Relaxed structures: I4/mcm AgAuF4(100) on I4mm BaSrTi2O6(110) [perovskite (100)]

1 cell of AgAuF4(100) on 2 of BaSrTi2O6(110), with [010] along [1-11]; the film is strained by +3.5% and −0.6% in the plane and −1.4% along its normal. The learned potential PET-MAD placed the film on the substrate, for up to three pairs of terminations. DFT then relaxed up to 6 Å on each side of the interface, with the rest of the substrate held and the rest of the film rigid, and the same atoms of each slab alone.

The interface (16 Ag, 16 Au, 10 Ba, 64 F, 60 O, 10 Sr and 20 Ti atoms), relaxed in r2SCAN+rVV10:
196
Lattice="5.5915 0 0 -0.0577 11.1829 0 0 0 56" pbc="T T F"
O 4.052 1.434 7.408
O 1.283 1.476 7.414
O 1.266 4.208 7.402
O 4.03 4.243 7.42
O 4.023 7.026 7.408
O 1.254 7.067 7.414
O 1.237 9.8 7.402
O 4.001 9.834 7.42
Ti 2.86 0.03 7.521
Ti 0.057 2.826 7.518
Ti 2.831 5.622 7.521
Ti 0.028 8.417 7.518
Sr 2.8 2.828 9.242
Sr 2.772 8.42 9.242
Ba 5.584 0.033 9.321
Ba 5.555 5.625 9.321
O 2.732 0.042 9.379
O 5.501 2.837 9.378
O 2.703 5.633 9.379
O 5.472 8.428 9.378
O 4.104 1.436 11.345
O 4.075 7.027 11.345
Ti 2.846 0.019 11.372
O 1.296 1.448 11.363
Ti 0.034 2.813 11.371
O 1.292 4.233 11.36
O 4.089 4.256 11.351
Ti 2.817 5.61 11.372
O 1.267 7.039 11.363
Ti 0.005 8.404 11.371
O 1.263 9.825 11.36
O 4.06 9.847 11.351
O 2.739 0.049 13.317
Sr 5.584 0.007 13.317
Ba 2.758 2.819 13.317
O 5.528 2.852 13.317
O 2.711 5.64 13.317
Sr 5.556 5.599 13.317
Ba 2.729 8.411 13.317
O 5.499 8.443 13.317
O 1.331 1.457 15.289
O 4.134 1.45 15.294
Ti -0.013 2.795 15.289
O 1.324 4.246 15.283
O 4.112 4.253 15.289
Ti 2.768 5.59 15.289
O 1.302 7.048 15.289
O 4.105 7.042 15.294
Ti -0.042 8.386 15.289
O 1.295 9.837 15.283
O 4.084 9.844 15.289
Ti 2.739 11.182 15.289
Ba 5.568 0.024 17.26
O 2.747 0.056 17.26
Sr 2.774 2.803 17.26
O 5.521 2.845 17.26
O 2.718 5.647 17.26
Ba 5.539 5.615 17.26
Sr 2.745 8.394 17.26
O 5.492 8.436 17.26
O 1.331 1.457 19.232
O 4.134 1.45 19.227
Ti -0.013 2.795 19.232
O 1.324 4.246 19.237
O 4.112 4.253 19.232
Ti 2.768 5.59 19.232
O 1.302 7.048 19.232
O 4.105 7.042 19.227
Ti -0.042 8.386 19.232
O 1.295 9.837 19.237
O 4.084 9.844 19.232
Ti 2.739 11.182 19.232
O 2.743 0.044 21.172
Sr 5.577 0.012 21.21
Ba 2.74 2.821 21.193
O 5.529 2.852 21.17
O 2.716 5.635 21.171
Sr 5.545 5.603 21.208
Ba 2.737 8.413 21.192
O 5.504 8.444 21.169
O 4.137 1.415 23.123
O 4.121 4.267 23.14
O 1.321 7.01 23.125
O 1.31 9.854 23.136
Ti 2.778 0.007 23.239
O 1.328 1.457 23.223
Ti 5.516 2.804 23.239
O 1.326 4.224 23.224
Ti 2.742 5.603 23.235
O 4.129 7.047 23.216
Ti -0.026 8.393 23.238
O 4.104 9.819 23.227
Sr 2.702 2.809 24.976
Sr 2.773 8.394 24.981
O 2.76 0.062 25.12
O 5.305 2.831 25.084
O 2.722 5.66 25.114
O 0.14 8.423 25.087
Ba 5.562 0.022 25.183
Ba 5.529 5.613 25.181
F 1.365 1.521 26.998
F 1.382 4.14 26.985
F 4.115 7.095 27.003
F 4.065 9.718 26.988
Au 0.129 2.841 27.852
Au 5.334 8.432 27.851
Ag 2.764 0.045 27.961
Ag 2.728 5.634 28.002
F 4.591 1.424 28.688
F 4.602 4.281 28.666
F 0.891 7.026 28.681
F 0.844 9.883 28.666
F 1.801 1.424 29.753
F 1.782 4.248 29.758
F 3.682 7.03 29.762
F 3.662 9.855 29.751
Ag 5.554 0.05 30.626
Ag 5.528 5.643 30.622
Au 2.782 2.841 30.689
Au 2.679 8.439 30.689
F 3.779 1.433 31.62
F 3.764 4.258 31.621
F 1.698 7.023 31.623
F 1.681 9.85 31.615
F 0.952 1.485 32.446
F 0.948 4.207 32.434
F 4.511 7.079 32.438
F 4.508 9.791 32.447
Ag 2.758 0.052 33.428
Au 5.542 2.847 33.436
Ag 2.729 5.637 33.442
Au 5.506 8.436 33.436
F 4.543 1.492 34.439
F 4.537 4.198 34.427
F 0.927 7.09 34.419
F 0.909 9.788 34.432
F 1.744 1.488 35.211
F 1.741 4.2 35.221
F 3.719 7.076 35.22
F 3.715 9.798 35.207
Ag 5.554 0.046 36.216
Au 2.74 2.844 36.21
Ag 5.525 5.643 36.201
Au 2.718 8.438 36.21
F 3.752 1.499 37.193
F 3.734 4.197 37.206
F 1.718 7.084 37.213
F 1.712 9.79 37.2
F 0.952 1.485 37.993
F 0.948 4.207 37.981
F 4.511 7.079 37.985
F 4.508 9.791 37.995
Ag 2.758 0.052 38.975
Au 5.542 2.847 38.984
Ag 2.729 5.637 38.989
Au 5.506 8.436 38.983
F 4.543 1.492 39.987
F 4.537 4.198 39.974
F 0.927 7.09 39.967
F 0.909 9.788 39.98
F 1.744 1.488 40.758
F 1.741 4.2 40.768
F 3.719 7.076 40.767
F 3.715 9.798 40.755
Ag 5.525 5.643 41.749
Ag 5.554 0.046 41.763
Au 2.74 2.844 41.757
Au 2.718 8.438 41.757
F 3.752 1.499 42.74
F 1.712 9.79 42.748
F 3.734 4.197 42.753
F 1.718 7.084 42.76
F 0.984 1.447 43.62
F 0.967 4.251 43.617
F 4.486 7.031 43.617
F 4.48 9.836 43.622
Ag 2.757 0.048 44.62
Au 0.001 2.845 44.563
Ag 2.728 5.636 44.633
Au 5.455 8.434 44.565
F 4.619 1.439 45.503
F 4.602 4.24 45.5
F 0.852 7.035 45.5
F 0.839 9.837 45.505
F 1.846 1.465 46.569
F 1.843 4.214 46.579
F 3.63 7.068 46.575
F 3.603 9.814 46.57
Ag 5.553 0.043 47.327
Ag 5.522 5.636 47.316
Au 2.933 2.837 47.446
Au 2.528 8.431 47.446
F 4 1.466 48.3
F 3.994 4.205 48.312
F 1.483 7.051 48.31
F 1.456 9.796 48.301

The strained slab of I4/mcm AgAuF4(100) alone (16 Ag, 16 Au and 64 F atoms), relaxed in r2SCAN+rVV10:
96
Lattice="5.5915 0 0 -0.0577 11.1829 0 0 0 34.56" pbc="T T F"
F 1.229 1.479 6.626
F 1.222 4.209 6.617
F 4.241 7.069 6.618
F 4.22 9.8 6.626
Au 0.147 2.844 7.473
Au 5.308 8.44 7.474
Ag 2.756 0.051 7.624
Ag 2.728 5.642 7.628
F 4.653 1.465 8.344
F 4.645 4.224 8.333
F 0.816 7.065 8.334
F 0.797 9.824 8.344
F 1.816 1.443 9.409
F 1.804 4.249 9.409
F 3.649 7.04 9.409
F 3.64 9.846 9.409
Ag 5.552 0.053 10.271
Au 2.796 2.85 10.342
Ag 5.523 5.646 10.257
Au 2.659 8.44 10.342
F 3.781 1.444 11.276
F 3.768 4.262 11.277
F 1.683 7.029 11.277
F 1.675 9.847 11.275
F 0.947 1.491 12.131
F 0.943 4.213 12.118
F 4.506 7.085 12.122
F 4.502 9.798 12.132
Ag 2.753 0.058 13.113
Au 5.537 2.853 13.121
Ag 2.724 5.644 13.127
Au 5.501 8.442 13.121
F 4.537 1.499 14.124
F 4.532 4.205 14.111
F 0.922 7.097 14.104
F 0.904 9.795 14.117
F 1.739 1.494 14.896
F 1.735 4.206 14.906
F 3.714 7.083 14.905
F 3.709 9.804 14.892
Ag 5.549 0.052 15.901
Au 2.734 2.851 15.895
Ag 5.52 5.65 15.886
Au 2.713 8.444 15.895
F 3.746 1.505 16.878
F 3.728 4.203 16.891
F 1.713 7.09 16.898
F 1.707 9.796 16.885
F 0.947 1.491 17.678
F 0.943 4.213 17.666
F 4.506 7.085 17.67
F 4.502 9.798 17.68
Ag 2.753 0.058 18.66
Au 5.537 2.853 18.669
Ag 2.724 5.644 18.674
Au 5.501 8.442 18.669
F 4.537 1.499 19.672
F 4.532 4.205 19.659
F 0.922 7.097 19.651
F 0.904 9.795 19.665
F 1.739 1.494 20.443
F 3.709 9.804 20.439
F 1.735 4.206 20.453
F 3.714 7.083 20.452
Ag 5.549 0.052 21.448
Au 2.734 2.851 21.442
Ag 5.52 5.65 21.434
Au 2.713 8.444 21.442
F 3.746 1.505 22.425
F 3.728 4.203 22.438
F 1.713 7.09 22.445
F 1.707 9.796 22.433
F 0.978 1.453 23.305
F 0.962 4.257 23.302
F 4.48 7.037 23.302
F 4.475 9.842 23.307
Au -0.004 2.851 24.248
Ag 2.752 0.054 24.305
Ag 2.723 5.643 24.318
Au 5.45 8.44 24.25
F 4.614 1.445 25.188
F 4.597 4.247 25.185
F 0.847 7.041 25.185
F 0.834 9.843 25.19
F 1.841 1.471 26.253
F 1.838 4.221 26.264
F 3.625 7.074 26.26
F 3.597 9.82 26.255
Ag 5.548 0.05 27.011
Ag 5.517 5.642 27.001
Au 2.928 2.844 27.131
Au 2.523 8.438 27.131
F 3.995 1.473 27.985
F 3.989 4.211 27.997
F 1.478 7.057 27.995
F 1.451 9.802 27.986

The interface (16 Ag, 16 Au, 10 Ba, 64 F, 60 O, 10 Sr and 20 Ti atoms), relaxed in r2SCAN+rVV10:
196
Lattice="5.5915 0 0 -0.0577 11.1829 0 0 0 56" pbc="T T F"
O 2.719 0.034 7.581
Ba 2.768 2.816 7.57
O 5.54 2.867 7.581
O 2.69 5.625 7.581
Ba 2.739 8.408 7.57
O 5.511 8.458 7.581
Sr 0 0.008 7.856
Sr -0.028 5.6 7.856
Ti 2.793 0.007 9.478
O 4.146 1.434 9.489
O 1.347 1.451 9.506
Ti -0.013 2.805 9.478
O 1.335 4.23 9.522
O 4.117 4.235 9.503
Ti 2.765 5.598 9.478
O 1.318 7.042 9.506
O 4.118 7.025 9.489
Ti -0.042 8.396 9.478
O 1.307 9.822 9.522
O 4.088 9.827 9.503
Ba 5.572 0.024 11.535
O 2.752 0.059 11.508
Sr 2.778 2.807 11.531
O 5.513 2.838 11.509
Ba 5.543 5.615 11.535
O 2.723 5.651 11.508
Sr 2.749 8.399 11.531
O 5.485 8.43 11.509
O 1.331 1.457 13.464
O 4.134 1.45 13.459
Ti -0.013 2.795 13.464
O 1.324 4.246 13.47
O 4.112 4.253 13.464
Ti 2.768 5.59 13.464
O 1.302 7.048 13.464
O 4.105 7.042 13.459
Ti -0.042 8.386 13.464
O 1.295 9.837 13.47
O 4.084 9.844 13.464
Ti 2.739 11.182 13.464
O 2.739 0.049 15.436
Sr 5.584 0.007 15.436
Ba 2.758 2.819 15.436
O 5.528 2.852 15.436
O 2.711 5.64 15.436
Sr 5.556 5.599 15.436
Ba 2.729 8.411 15.436
O 5.499 8.443 15.436
O 1.331 1.457 17.408
O 4.134 1.45 17.413
Ti -0.013 2.795 17.408
O 1.324 4.246 17.403
O 4.112 4.253 17.408
Ti 2.768 5.59 17.408
O 1.302 7.048 17.408
O 4.105 7.042 17.413
Ti -0.042 8.386 17.408
O 1.295 9.837 17.403
O 4.084 9.844 17.408
Ti 2.739 11.182 17.408
Ba 5.568 0.024 19.38
O 2.747 0.056 19.38
Sr 2.774 2.803 19.38
O 5.521 2.845 19.38
O 2.718 5.647 19.38
Ba 5.539 5.615 19.38
Sr 2.745 8.394 19.38
O 5.492 8.436 19.38
O 1.35 1.494 21.315
O 4.151 1.465 21.33
Ti 5.565 2.749 21.334
Ti 2.743 5.552 21.344
O 1.306 7.066 21.331
O 4.109 7.078 21.314
Ti 5.521 8.339 21.333
Ti 2.722 11.145 21.343
O 1.335 4.277 21.376
O 4.118 4.269 21.352
O 1.301 9.863 21.361
O 4.082 9.867 21.365
O 2.696 0.096 23.323
Ba 2.779 2.803 23.344
O 5.537 2.807 23.317
O 2.788 5.688 23.32
Ba 2.686 8.395 23.341
O 5.498 8.409 23.317
Sr 5.498 5.574 23.382
Sr -0.043 11.168 23.374
O 1.294 4.326 25.043
O 4.158 9.938 25.038
Ti 0.032 2.706 25.216
Ti 2.696 5.5 25.227
Ti 5.438 8.301 25.215
Ti 2.759 11.092 25.228
O 1.385 1.49 25.327
O 4.2 1.544 25.304
O 1.227 7.112 25.275
O 4.044 7.106 25.344
O 4.067 4.319 25.36
O 1.389 9.886 25.377
Ag 2.979 2.489 27.22
F 0.541 3.164 27.2
Ag 2.485 8.108 27.182
F 4.922 8.761 27.192
F 3.518 0.001 27.29
F 1.997 5.607 27.276
Au 0.163 4.996 27.809
Au 5.306 10.586 27.819
F 4.1 4.216 28.427
F 1.365 9.791 28.442
F 5.181 6.682 28.541
F 0.357 1.081 28.57
F 3.563 1.268 29.634
F 1.951 6.848 29.638
F 1.736 3.975 29.676
F 3.747 9.576 29.685
Ag 0.004 8.116 30.441
Ag 5.502 2.524 30.451
Au 2.806 5.36 30.551
Au 2.667 10.956 30.554
F 1.664 1.127 31.469
F 3.746 3.907 31.467
F 3.856 6.719 31.47
F 1.743 9.498 31.476
F 4.572 1.055 32.304
F 0.959 3.932 32.303
F 0.955 6.653 32.29
F 4.519 9.526 32.294
Ag 2.765 2.499 33.285
Au 5.55 5.293 33.293
Ag 2.736 8.084 33.299
Au 5.513 10.883 33.293
F 0.974 1.052 34.289
F 4.55 3.939 34.296
F 4.544 6.645 34.283
F 0.934 9.537 34.276
F 3.779 1.062 35.064
F 1.752 3.934 35.068
F 1.748 6.647 35.078
F 3.726 9.523 35.076
Ag 5.561 2.493 36.073
Au 2.747 5.291 36.067
Ag 5.532 8.09 36.058
Au 2.725 10.885 36.067
F 3.759 3.946 37.05
F 1.777 1.054 37.057
F 3.741 6.644 37.063
F 1.725 9.531 37.07
F 0.959 3.932 37.85
F 0.955 6.653 37.838
F 4.519 9.526 37.842
F 4.572 1.055 37.851
Ag 2.765 2.499 38.832
Au 5.55 5.293 38.84
Ag 2.736 8.084 38.846
Au 5.513 10.883 38.84
F 0.974 1.052 39.836
F 4.55 3.939 39.843
F 4.544 6.645 39.831
F 0.934 9.537 39.823
F 3.779 1.062 40.611
F 1.752 3.934 40.615
F 1.748 6.647 40.625
F 3.726 9.523 40.624
Ag 5.561 2.493 41.62
Au 2.747 5.291 41.614
Ag 5.532 8.09 41.605
Au 2.725 10.885 41.614
F 1.777 1.054 42.604
F 3.759 3.946 42.597
F 3.741 6.644 42.61
F 1.725 9.531 42.617
F 4.545 1.1 43.479
F 0.991 3.894 43.477
F 0.974 6.697 43.474
F 4.493 9.477 43.473
Au 0.008 5.292 44.42
Au 5.462 10.88 44.422
Ag 2.764 2.495 44.476
Ag 2.735 8.083 44.489
F 0.903 1.101 45.362
F 4.626 3.886 45.359
F 4.609 6.687 45.357
F 0.859 9.481 45.357
F 3.667 1.078 46.427
F 1.853 3.912 46.425
F 1.85 6.661 46.436
F 3.638 9.514 46.431
Ag 5.56 2.49 47.183
Ag 5.53 8.082 47.173
Au 2.94 5.284 47.303
Au 2.535 10.878 47.303
F 1.521 1.059 48.158
F 4.008 3.913 48.157
F 4.001 6.652 48.169
F 1.49 9.497 48.167
